Relaxed structures from a DFT study of one impact of a neutral 15 eV Ar atom on amorphous SiO2 with 1.4 free OH per nm²; incident along the normal, aimed at a point 0.1 Å from the middle of the widest gap between the top atoms, on a line that passes 0.78 Å from O 3.4 Å below the top and 1.48 Å from Si 3.7 Å below the top

They can include metastable forms, forms that only their symmetry keeps from distorting, and reference structures, such as a clean host or a free molecule. Many lattices were held, and may come from another functional. Learned potentials proposed many of the starting structures, and made any amorphous part.

A slab (16 H, 116 O and 58 Si atoms), relaxed in PBEsol with the first 38 atoms held:
190
Lattice="11.8639 12.0409 0 -12.2324 12.0409 0 0 0 24" pbc="T T F"
H -5.553 8.504 2
H 6.495 8.504 2
H 1.397 2.37 2.221
H -0.609 11.547 2.235
H 1.212 14.411 2.221
H -6.341 16.294 2.189
H 5.707 16.294 2.189
H -0.793 23.588 2.235
O 0.269 11.59 2.618
O 0.085 23.631 2.618
O 0.771 2.226 2.933
O 0.587 14.267 2.933
O -4.071 15.686 3.092
O 7.977 15.686 3.092
H -1.415 4.226 3.212
H -1.599 16.267 3.212
Si -5.477 8.685 3.449
Si 6.571 8.685 3.449
Si -5.627 15.999 3.436
Si 6.421 15.999 3.436
O -4.856 10.182 3.744
O 7.192 10.182 3.744
Si -11.461 12.805 3.654
Si 0.587 12.805 3.654
H 2.94 4.14 3.884
H 2.756 16.181 3.884
Si -2.604 3.98 4.027
Si -2.789 16.021 4.027
O -4.499 7.546 4.092
O -6.972 8.57 4.086
O 5.076 8.57 4.086
O -6.291 14.709 4.147
O 5.757 14.709 4.147
O -4.683 19.587 4.092
O -9.996 12.446 4.21
O 2.052 12.446 4.21
O -5.744 17.223 4.481
O 6.304 17.223 4.481
O -0.412 0.789 4.726
O -3.2 12.137 4.658
O 8.848 12.137 4.658
O -0.596 12.83 4.726
O -2.959 5.386 4.835
O -3.144 17.427 4.835
O -2.333 2.656 4.927
O -2.517 14.697 4.927
Si -4.386 6.184 5.018
O -8.17 10.808 5.002
O 3.878 10.808 5.002
Si -4.57 18.225 5.018
Si -4.191 10.895 5.069
Si 7.857 10.895 5.069
Si -7.82 9.264 5.313
Si 4.228 9.264 5.313
Si -2.071 13.171 5.251
Si 9.978 13.171 5.251
Si 2.893 4.318 5.356
Si 2.708 16.359 5.356
O 2.756 5.926 5.463
Si -8.99 12.137 5.458
Si 3.058 12.137 5.458
O 2.572 17.967 5.463
O 2.804 8.496 5.604
Si -6.96 14.636 5.641
Si 5.089 14.636 5.641
O 2.62 20.537 5.604
O -7.87 13.293 5.743
O 4.178 13.293 5.743
O -3.293 9.8 5.919
O 8.755 9.8 5.919
O -5.41 11.477 6.033
O 6.638 11.477 6.033
O -7.902 15.912 5.984
O 4.146 15.912 5.984
O 1.723 3.537 6.219
O 1.539 15.578 6.219
Si 2.603 7.146 6.502
Si 2.419 19.187 6.502
O -4.654 6.393 6.611
O -4.838 18.434 6.611
O -6.9 9.157 6.672
O 5.149 9.156 6.672
O -5.753 14.774 6.721
O 6.295 14.774 6.721
O -9.86 11.916 6.826
O 2.188 11.916 6.826
O -1.791 13.068 6.843
O 10.258 13.069 6.843
O 1.143 6.976 7.237
O 0.959 19.017 7.237
O -2.94 3.243 7.492
Si -3.142 9.613 7.544
Si 8.906 9.613 7.544
O -3.124 15.283 7.492
O 3.786 7.132 7.649
O 3.602 19.173 7.649
Si -5.206 11.679 7.655
Si 6.842 11.679 7.655
Si 1.296 3.359 7.799
O -4.214 12.961 7.783
O 7.834 12.961 7.783
Si -4.561 14.562 7.775
Si 7.487 14.562 7.775
Si 1.111 15.4 7.799
Si -1.67 2.264 7.896
O -0.322 3.166 7.893
Si -1.854 14.305 7.896
O -0.507 15.207 7.893
O -3.217 8.062 8.017
O -3.401 20.103 8.017
Si -4.439 6.977 8.117
Si -7.211 8.326 8.054
Si 4.838 8.326 8.054
O -1.746 10.26 8.055
Si -4.623 19.018 8.117
O -1.93 22.301 8.055
O -4.451 10.342 8.198
O 7.597 10.342 8.198
Si -10.304 12.402 8.326
Si 1.744 12.402 8.326
O -10.221 14.049 8.418
O 1.827 14.049 8.418
O 1.696 4.748 8.608
O -5.834 7.676 8.62
O 6.214 7.676 8.62
O 1.512 16.789 8.608
Si 1.074 6.281 8.734
O -11.846 11.966 8.667
O 0.202 11.966 8.667
O -6.437 12.076 8.675
O 5.611 12.076 8.675
Si 0.889 18.322 8.734
O -7.824 9.361 9.145
O 4.224 9.361 9.145
O -4.031 5.863 9.238
O -4.215 17.904 9.238
Si -0.823 10.839 9.272
O -2.151 13.63 9.34
O 9.897 13.63 9.34
O -4.999 15.019 9.252
O 7.049 15.019 9.252
Si -1.007 22.88 9.272
O -0.413 6.166 9.413
O -9.316 11.663 9.398
O 2.732 11.663 9.398
O -0.597 18.207 9.413
O 1.855 7.401 9.666
O 1.671 19.442 9.666
O 0.091 9.606 9.806
O -0.093 21.647 9.806
Si -8.514 10.445 10.148
Si 3.534 10.445 10.148
Si -6.08 12.206 10.319
Si 5.968 12.206 10.319
O -4.454 11.797 10.366
O 7.594 11.797 10.366
Si -2.993 12.636 10.357
Si 9.056 12.636 10.357
O -1.845 11.436 10.457
O 10.203 11.436 10.457
Si 1.133 8.591 10.556
Si 0.949 20.632 10.556
Si -4.777 14.74 10.843
Si 7.271 14.74 10.843
Si -3.859 5.726 10.876
Si -4.043 17.766 10.876
Si -0.67 6.314 11.05
O -9.633 9.563 11.033
O 2.415 9.563 11.033
O -7.253 11.211 10.96
O 4.795 11.211 10.96
Si -0.855 18.355 11.05
O -6.088 13.695 11.069
O 5.96 13.695 11.069
O -2.294 6.125 11.238
O -2.478 18.165 11.238
O -3.465 13.87 11.379
O 8.584 13.87 11.379
O -4.53 16.265 11.406
O 7.518 16.266 11.406
O 0.097 7.722 11.537
O -0.088 19.763 11.537
H -4.754 7.679 11.554
H 7.294 7.679 11.554
O -4.854 6.717 11.702
O -5.038 18.758 11.702
O 0.09 5.17 11.936
O -0.094 17.211 11.936
H -0.392 4.326 12.055
H -0.577 16.367 12.055

A slab after an impact (16 H, 116 O and 58 Si atoms), relaxed in PBEsol with the first 38 atoms held:
190
Lattice="11.8639 12.0409 0 -12.2324 12.0409 0 0 0 24" pbc="T T F"
H -5.553 8.504 2
H 6.495 8.504 2
H 1.397 2.37 2.221
H -0.609 11.547 2.235
H 1.212 14.411 2.221
H -6.341 16.294 2.189
H 5.707 16.294 2.189
H -0.793 23.588 2.235
O 0.269 11.59 2.618
O 0.085 23.631 2.618
O 0.771 2.226 2.933
O 0.587 14.267 2.933
O -4.071 15.686 3.092
O 7.977 15.686 3.092
H -1.415 4.226 3.212
H -1.599 16.267 3.212
Si -5.477 8.685 3.449
Si 6.571 8.685 3.449
Si -5.627 15.999 3.436
Si 6.421 15.999 3.436
O -4.856 10.182 3.744
O 7.192 10.182 3.744
Si -11.461 12.805 3.654
Si 0.587 12.805 3.654
H 2.94 4.14 3.884
H 2.756 16.181 3.884
Si -2.604 3.98 4.027
Si -2.789 16.021 4.027
O -4.499 7.546 4.092
O -6.972 8.57 4.086
O 5.076 8.57 4.086
O -6.291 14.709 4.147
O 5.757 14.709 4.147
O -4.683 19.587 4.092
O -9.996 12.446 4.21
O 2.052 12.446 4.21
O -5.744 17.223 4.481
O 6.304 17.223 4.481
O 8.954 12.061 4.58
O -3.189 12.118 4.652
O -0.58 12.826 4.745
O -0.361 0.84 4.789
O -2.963 5.383 4.842
O -3.147 17.424 4.844
O -2.35 2.642 4.917
O -2.509 14.677 4.894
Si -4.39 6.188 5.023
O -8.184 10.805 4.991
O 3.873 10.81 4.988
Si -4.575 18.224 5.023
Si -4.197 10.893 5.072
Si 7.906 10.891 5.05
Si -2.067 13.159 5.246
Si 9.984 13.163 5.23
Si 2.909 4.331 5.344
Si -7.838 9.26 5.305
Si 4.213 9.267 5.302
O 2.777 5.94 5.431
Si 2.773 16.333 5.378
Si -8.993 12.136 5.455
Si 3.036 12.121 5.462
O 2.692 17.936 5.538
O 2.781 8.514 5.583
Si -6.963 14.633 5.637
Si 5.118 14.56 5.637
O 2.608 20.515 5.579
O -7.873 13.291 5.737
O 4.169 13.256 5.739
O 8.721 9.722 5.865
O -3.327 9.784 5.929
O -5.415 11.492 6.026
O -7.896 15.915 5.981
O 4.207 15.851 6.014
O 6.82 11.612 6.099
O 1.735 3.557 6.194
O 1.576 15.58 6.226
Si 2.586 7.154 6.47
Si 2.416 19.185 6.512
O -4.675 6.393 6.612
O 6.406 14.504 6.635
O -4.869 18.432 6.611
O -6.939 9.178 6.677
O 5.116 9.2 6.676
O -5.761 14.76 6.717
O -9.863 11.925 6.821
O 2.144 11.924 6.818
O -1.814 13.057 6.841
O 10.079 13.053 6.84
O 1.114 6.972 7.172
O 0.931 18.992 7.191
O -3.143 15.284 7.443
Si 8.937 9.553 7.484
O -2.99 3.238 7.578
O 3.759 7.142 7.623
Si -3.194 9.603 7.556
Si -5.233 11.681 7.653
Si 6.89 11.663 7.74
O 3.534 19.235 7.713
O -0.348 3.161 7.755
Si 1.268 3.365 7.755
O -4.227 12.954 7.797
Si -4.569 14.558 7.768
O -0.523 15.204 7.842
Si 1.095 15.405 7.792
Si -1.682 2.259 7.898
Si -1.876 14.311 7.874
Si 7.439 14.578 7.854
O -1.855 22.227 7.856
O -3.249 8.052 8.033
Si 4.793 8.345 8.046
O -3.411 20.065 8.011
Si -4.488 6.981 8.124
Si -7.248 8.369 8.072
O -1.82 10.296 8.057
Si -4.669 19.018 8.122
O -4.508 10.33 8.199
O 7.691 10.337 8.204
O 7.849 12.967 8.231
Si -10.341 12.42 8.308
Si 1.684 12.404 8.317
O 1.976 2.026 8.401
O 1.796 14.049 8.421
O 1.613 4.753 8.586
O -5.873 7.7 8.608
O 6.184 7.722 8.603
O -11.893 11.988 8.598
O 0.132 11.993 8.648
O 1.452 16.799 8.612
Si 0.99 6.284 8.663
O 5.567 11.981 8.653
O -6.47 12.083 8.662
Si 0.828 18.334 8.702
O 4.115 9.335 9.134
O -7.867 9.412 9.147
Si -1.072 22.884 9.138
O -4.127 5.832 9.225
O -4.998 15.034 9.24
O 6.737 15.186 9.159
O -0.531 6.192 9.269
Si -0.883 10.862 9.265
O -2.2 13.687 9.338
O -4.321 17.899 9.255
O 2.632 11.631 9.397
O -9.369 11.703 9.406
O 10.039 13.657 9.362
O -0.674 18.231 9.351
O 1.762 7.387 9.621
O 1.585 19.466 9.642
O 0.015 9.616 9.796
O -0.15 21.702 9.765
Si 3.426 10.41 10.147
Si 8.868 12.635 10.071
Si -8.571 10.481 10.153
O 9.978 11.374 10.175
Si 5.866 12.143 10.327
Si -6.122 12.22 10.307
Si -3.036 12.668 10.345
O -4.492 11.818 10.358
Si 1.033 8.563 10.522
O -1.886 11.475 10.453
O 7.454 11.698 10.461
Si 0.87 20.675 10.515
Si 7.05 14.779 10.723
Si -4.823 14.752 10.836
Si -3.937 5.697 10.856
Si -0.748 6.25 10.92
Si -4.106 17.772 10.889
O 2.304 9.531 11.029
O -9.713 9.599 11.013
O -7.299 11.237 10.958
O 4.679 11.167 10.961
O -6.141 13.718 11.043
O 5.786 13.688 10.966
O 8.397 13.914 11.048
Si -0.921 18.39 10.987
O -2.353 6.03 11.207
O -2.532 18.16 11.212
O -3.513 13.886 11.382
O -4.602 16.275 11.414
O 7.355 16.26 11.376
O -0.017 7.656 11.458
O -0.21 19.824 11.467
H -0.292 4.155 11.596
O -4.855 6.794 11.636
O 0.085 5.059 11.665
H 7.456 7.673 11.799
O -0.111 17.261 11.844
O -5.056 18.776 11.751
H -0.544 16.386 11.932
H -4.39 7.437 12.206

A slab (16 H, 116 O and 58 Si atoms), relaxed in RPBE with the first 38 atoms held:
190
Lattice="11.8639 12.0409 0 -12.2324 12.0409 0 0 0 24" pbc="T T F"
H -5.553 8.504 2
H 6.495 8.504 2
H 1.397 2.37 2.221
H -0.609 11.547 2.235
H 1.212 14.411 2.221
H -6.341 16.294 2.189
H 5.707 16.294 2.189
H -0.793 23.588 2.235
O 0.269 11.59 2.618
O 0.085 23.631 2.618
O 0.771 2.226 2.933
O 0.587 14.267 2.933
O -4.071 15.686 3.092
O 7.977 15.686 3.092
H -1.415 4.226 3.212
H -1.599 16.267 3.212
Si -5.477 8.685 3.449
Si 6.571 8.685 3.449
Si -5.627 15.999 3.436
Si 6.421 15.999 3.436
O -4.856 10.182 3.744
O 7.192 10.182 3.744
Si -11.461 12.805 3.654
Si 0.587 12.805 3.654
H 2.94 4.14 3.884
H 2.756 16.181 3.884
Si -2.604 3.98 4.027
Si -2.789 16.021 4.027
O -4.499 7.546 4.092
O -6.972 8.57 4.086
O 5.076 8.57 4.086
O -6.291 14.709 4.147
O 5.757 14.709 4.147
O -4.683 19.587 4.092
O -9.996 12.446 4.21
O 2.052 12.446 4.21
O -5.744 17.223 4.481
O 6.304 17.223 4.481
O -3.198 12.158 4.63
O 8.85 12.158 4.63
O -0.391 0.787 4.762
O -2.935 5.402 4.844
O -0.575 12.828 4.762
O -3.119 17.443 4.844
O -2.323 2.676 4.964
Si -4.38 6.183 5.04
O -8.169 10.811 4.986
O 3.879 10.811 4.986
O -2.507 14.717 4.964
Si -4.565 18.224 5.04
Si -4.167 10.897 5.078
Si 7.881 10.897 5.078
Si -7.857 9.253 5.315
Si 4.191 9.253 5.315
Si -2.063 13.179 5.27
Si 9.985 13.179 5.27
Si 2.831 4.311 5.352
Si 2.647 16.352 5.352
O 2.609 5.919 5.453
Si -8.994 12.136 5.478
Si 3.054 12.136 5.478
O 2.425 17.96 5.453
O 2.735 8.507 5.604
O 2.55 20.547 5.604
Si -6.969 14.67 5.659
Si 5.079 14.67 5.659
O -7.87 13.304 5.775
O 4.178 13.304 5.775
O -3.206 9.847 5.952
O 8.842 9.847 5.952
O -7.94 15.946 5.986
O 4.109 15.946 5.986
O -5.399 11.461 6.058
O 6.649 11.461 6.058
O 1.673 3.49 6.226
O 1.489 15.531 6.226
Si 2.527 7.144 6.517
Si 2.343 19.185 6.517
O -4.658 6.351 6.649
O -4.843 18.392 6.649
O -6.959 9.151 6.704
O 5.089 9.151 6.704
O -5.764 14.86 6.756
O 6.284 14.86 6.756
O -9.849 11.876 6.87
O 2.199 11.876 6.87
O -1.807 13.065 6.876
O 10.242 13.065 6.876
O 1.094 7.004 7.34
O 0.91 19.045 7.34
O -2.954 3.266 7.599
O 3.757 7.074 7.633
Si -3.105 9.607 7.591
Si 8.943 9.607 7.591
O -3.138 15.307 7.599
O 3.573 19.115 7.633
Si -5.211 11.669 7.695
Si 6.837 11.669 7.695
Si 1.298 3.324 7.84
O -4.266 12.993 7.808
O 7.782 12.993 7.808
Si 1.114 15.365 7.84
Si -4.603 14.598 7.851
Si 7.445 14.598 7.851
Si -1.69 2.245 7.963
O -0.326 3.141 7.994
O -3.202 8.034 8.027
Si -1.874 14.286 7.963
O -0.51 15.182 7.994
O -3.386 20.075 8.027
Si -7.25 8.279 8.076
Si 4.798 8.279 8.077
Si -4.439 6.952 8.166
O -1.725 10.229 8.196
O -4.433 10.333 8.233
O 7.615 10.333 8.233
Si -4.623 18.993 8.166
O -1.909 22.27 8.197
Si -10.269 12.357 8.398
Si 1.779 12.357 8.398
O -10.182 14.02 8.461
O 1.866 14.02 8.46
O 1.723 4.723 8.642
O -5.854 7.649 8.643
O 6.194 7.649 8.643
O 1.538 16.764 8.642
Si 1.067 6.25 8.827
O -11.809 11.922 8.792
O 0.239 11.922 8.792
O -6.434 12.032 8.762
O 5.614 12.032 8.762
Si 0.883 18.29 8.827
O -7.89 9.273 9.2
O 4.158 9.273 9.2
O -4.036 5.875 9.347
O -5.061 15.023 9.348
O 6.987 15.023 9.348
O -4.22 17.916 9.347
Si -0.795 10.804 9.425
O -2.154 13.56 9.398
O 9.894 13.56 9.397
Si -0.979 22.845 9.425
O -0.418 6.092 9.535
O -9.276 11.622 9.488
O 2.772 11.622 9.488
O -0.602 18.132 9.535
O 1.867 7.334 9.804
O 1.683 19.375 9.804
O 0.1 9.554 9.973
O -0.084 21.595 9.973
Si -8.504 10.372 10.249
Si 3.544 10.372 10.249
Si -6.065 12.15 10.416
Si 5.983 12.15 10.416
O -4.425 11.755 10.469
O 7.623 11.755 10.469
Si -2.965 12.612 10.488
Si 9.083 12.612 10.488
O -1.798 11.418 10.641
O 10.251 11.418 10.641
Si 1.147 8.527 10.716
Si 0.963 20.568 10.716
Si -4.809 14.729 10.947
Si 7.239 14.73 10.947
Si -3.893 5.733 11.002
Si -4.077 17.774 11.002
O -7.202 11.097 11.056
O 4.846 11.097 11.056
Si -0.68 6.238 11.185
O -9.608 9.509 11.199
O 2.44 9.51 11.199
O -6.104 13.644 11.198
O 5.944 13.644 11.198
Si -0.864 18.279 11.185
O -2.318 6.109 11.403
O -2.502 18.15 11.403
O -3.455 13.885 11.475
O 8.593 13.885 11.475
O -4.589 16.265 11.54
O 7.459 16.265 11.539
O 0.099 7.646 11.7
O -0.085 19.687 11.7
O -4.893 6.749 11.825
H -4.679 7.702 11.785
H 7.37 7.702 11.785
O -5.077 18.79 11.825
O 0.059 5.036 12.043
O -0.125 17.077 12.043
H -0.473 4.228 12.177
H -0.658 16.269 12.177
